Relaxed structures: Pm-3m VIr3(111) on Pnma BaSi2O5(100)

3 cells of VIr3(111) on 2 of BaSi2O5(100), with [1-21] along [01-1]; the film is strained by −1.6% and −5.0% in the plane and +1.3% along its normal. The learned potential PET-MAD placed the film on the substrate, for up to three pairs of terminations. DFT then relaxed up to 6 Å on each side of the interface, with the rest of the substrate held and the rest of the film rigid, and the same atoms of each slab alone.

The interface (12 Ba, 54 Ir, 60 O, 24 Si and 18 V atoms), relaxed in r2SCAN+rVV10:
168
Lattice="4.5807 7.658 0 -4.5807 7.658 0 0 0 46.08" pbc="T T F"
Ba -1.319 9.575 6.78
Ba 3.262 9.575 6.78
O 1.185 3.424 7.128
O -3.397 8.065 7.125
O 1.184 8.065 7.125
O 1.185 11.082 7.128
O 0.204 5.745 8.1
O 0.204 13.403 8.1
Si 0.653 4.213 8.383
Si -3.927 7.277 8.382
Si 0.653 7.277 8.382
Si 0.653 11.871 8.383
O -0.703 3.428 8.909
O -0.7 8.063 8.91
O 3.881 8.063 8.91
O -0.703 11.086 8.909
O 1.588 4.273 9.734
O -2.988 7.214 9.73
O 1.592 7.214 9.73
O 1.588 11.931 9.734
Si -1.661 3.472 10.233
Si -1.66 8.017 10.233
Si 2.921 8.017 10.233
Si -1.661 11.13 10.233
O -2.103 9.573 10.513
O 2.478 9.573 10.513
O -1.083 4.107 11.554
O -1.083 7.38 11.554
O 3.498 7.38 11.554
O -1.083 11.765 11.554
Ba 0.996 5.744 12.124
Ba 0.996 13.401 12.124
Ba -0.996 1.914 13.299
Ba -0.996 9.572 13.299
O 1.083 3.551 13.87
O -3.498 7.936 13.87
O 1.083 7.936 13.87
O 1.083 11.209 13.87
O -2.433 5.744 14.891
O 2.148 5.744 14.891
Si 1.669 4.201 15.185
Si -2.912 7.286 15.185
Si 1.669 7.286 15.185
Si 1.669 11.859 15.185
O -1.591 3.376 15.681
O -1.591 8.111 15.681
O 2.99 8.111 15.681
O -1.591 11.034 15.681
O 0.7 4.282 16.501
O -3.881 7.205 16.501
O 0.7 7.205 16.501
O 0.7 11.94 16.501
Si -0.622 3.457 16.997
Si -0.622 8.03 16.997
Si 3.959 8.03 16.997
Si -0.622 11.115 16.997
O -0.142 1.914 17.291
O -0.142 9.572 17.291
O -1.207 4.107 18.313
O -1.207 7.38 18.313
O 3.373 7.38 18.313
O -1.207 11.765 18.313
Ba -3.287 5.743 18.883
Ba 1.294 5.744 18.883
Ba -1.294 9.572 20.059
Ba 3.287 9.572 20.059
O 1.187 3.55 20.589
O -3.406 7.938 20.586
O 1.153 7.944 20.592
O 1.162 11.198 20.596
O 0.157 5.738 21.672
O 0.157 13.401 21.671
Si 0.634 4.183 21.924
Si -3.963 7.304 21.918
Si 0.61 7.3 21.925
Si 0.626 11.844 21.931
O 3.887 8.125 22.437
O -0.666 3.351 22.455
O -0.689 8.115 22.478
O -0.662 11.023 22.501
O 1.632 4.245 23.212
O 1.615 7.242 23.208
O -2.976 7.258 23.214
O 1.643 11.919 23.203
Si -1.636 3.429 23.778
Si -1.66 8.056 23.802
Si 2.93 8.059 23.77
Si -1.647 11.09 23.814
O 2.429 9.575 24.048
O -2.144 9.574 24.079
O 3.464 7.287 25.037
O -1.107 4.192 25.052
O -1.159 7.277 25.085
O -1.154 11.86 25.106
Ba 0.946 5.743 25.271
Ba 0.946 13.406 25.271
Ir 1.022 3.159 28.329
Ir -1.316 4.459 28.311
Ir 3.264 7.006 28.312
Ir -3.559 8.306 28.33
Ir 1.025 8.271 28.343
Ir -1.318 9.561 28.324
Ir 1.025 10.851 28.342
Ir 1.022 5.752 28.389
V -1.257 7.02 28.361
V 3.333 9.561 28.376
V -1.257 12.103 28.354
Ir 1.022 13.371 28.389
V 1.771 7.011 30.408
V -2.814 9.562 30.389
V 1.771 12.111 30.407
Ir -0.501 3.178 30.514
Ir -0.51 5.728 30.53
Ir -0.502 8.286 30.517
Ir 4.08 8.287 30.515
Ir -0.502 10.838 30.517
Ir -0.51 13.395 30.529
Ir 1.79 4.451 30.573
Ir -2.791 7.014 30.573
Ir 1.79 9.562 30.563
Ir 0.292 1.904 32.734
Ir -1.999 5.731 32.75
Ir 2.582 5.735 32.749
Ir 0.291 7.01 32.735
Ir -1.995 8.289 32.748
Ir 2.584 8.283 32.744
Ir -1.995 10.834 32.748
Ir 2.584 10.841 32.744
Ir 0.291 12.113 32.735
V 0.298 4.457 32.809
V 0.298 9.562 32.81
V 0.298 14.667 32.809
V -1.216 7.008 34.927
V 3.365 9.561 34.927
V -1.216 12.113 34.927
Ir 1.077 3.181 34.984
Ir -1.211 4.456 34.987
Ir 1.077 5.732 34.982
Ir 3.37 7.009 34.987
Ir -3.503 8.285 34.982
Ir 1.077 8.286 34.984
Ir -1.211 9.562 34.987
Ir 1.077 10.838 34.982
Ir 1.077 13.391 34.984
Ir -0.434 3.177 37.198
Ir 1.863 4.457 37.19
Ir -0.433 5.736 37.199
Ir -2.718 7.009 37.19
Ir -0.434 8.283 37.198
Ir 4.147 8.289 37.199
Ir 1.863 9.562 37.19
Ir -0.433 10.841 37.199
Ir -0.434 13.388 37.198
V 1.861 7.009 37.304
V -2.72 9.562 37.304
V 1.861 12.114 37.304
V 0.344 4.454 39.314
V 0.344 9.56 39.314
V 0.344 14.665 39.314
Ir 0.388 1.901 39.372
Ir -1.943 5.716 39.373
Ir 2.636 5.746 39.373
Ir 0.388 7.006 39.372
Ir -1.945 8.299 39.373
Ir 2.637 8.268 39.373
Ir -1.943 10.821 39.373
Ir 2.636 10.851 39.373
Ir 0.388 12.111 39.372

The strained slab of Pm-3m VIr3(111) alone (54 Ir and 18 V atoms), relaxed in r2SCAN+rVV10:
72
Lattice="4.5807 7.658 0 -4.5807 7.658 0 0 0 25.6" pbc="T T F"
Ir 1.014 3.166 7.256
Ir -1.324 4.459 7.255
Ir 1.015 5.753 7.256
V -1.262 7.012 7.339
Ir 3.256 7.012 7.255
Ir -3.566 8.305 7.255
Ir 1.015 8.271 7.256
Ir -1.324 9.565 7.255
V 3.319 9.565 7.339
Ir 1.015 10.858 7.256
V -1.262 12.117 7.339
Ir 1.015 13.376 7.256
V 1.766 7.012 9.303
V -2.815 9.564 9.303
V 1.765 12.117 9.303
Ir -0.498 3.185 9.457
Ir 1.791 4.459 9.491
Ir -0.498 5.733 9.457
Ir -2.79 7.012 9.491
Ir -0.498 8.29 9.457
Ir 4.083 8.286 9.458
Ir 1.791 9.564 9.491
Ir -0.498 10.839 9.458
Ir -0.498 13.396 9.457
Ir 0.288 1.907 11.667
V 0.294 4.459 11.741
Ir -2 5.733 11.673
Ir 2.58 5.739 11.673
Ir 0.288 7.012 11.667
Ir -2.001 8.291 11.673
Ir 2.58 8.285 11.673
V 0.294 9.565 11.741
Ir -2 10.838 11.673
Ir 2.58 10.844 11.673
Ir 0.288 12.117 11.667
V 0.294 14.67 11.741
Ir 1.074 3.184 13.912
Ir -1.215 4.459 13.915
Ir 1.074 5.736 13.91
V -1.219 7.011 13.855
Ir 3.366 7.012 13.915
Ir -3.507 8.288 13.91
Ir 1.074 8.289 13.912
Ir -1.215 9.565 13.915
V 3.361 9.564 13.855
Ir 1.074 10.841 13.91
V -1.219 12.117 13.855
Ir 1.074 13.394 13.912
Ir -0.438 3.18 16.126
Ir 1.859 4.46 16.118
Ir -0.437 5.739 16.127
Ir -2.722 7.012 16.118
Ir -0.438 8.286 16.126
Ir 4.144 8.292 16.127
Ir 1.859 9.565 16.118
Ir -0.437 10.844 16.127
Ir -0.438 13.391 16.126
V 1.857 7.012 16.232
V -2.724 9.565 16.232
V 1.857 12.117 16.232
V 0.34 4.457 18.242
V 0.34 9.563 18.242
V 0.34 14.668 18.242
Ir 0.384 1.904 18.3
Ir -1.947 5.719 18.301
Ir 2.632 5.749 18.301
Ir 0.384 7.009 18.3
Ir -1.948 8.302 18.301
Ir 2.634 8.272 18.301
Ir -1.947 10.824 18.301
Ir 2.632 10.855 18.301
Ir 0.384 12.114 18.3
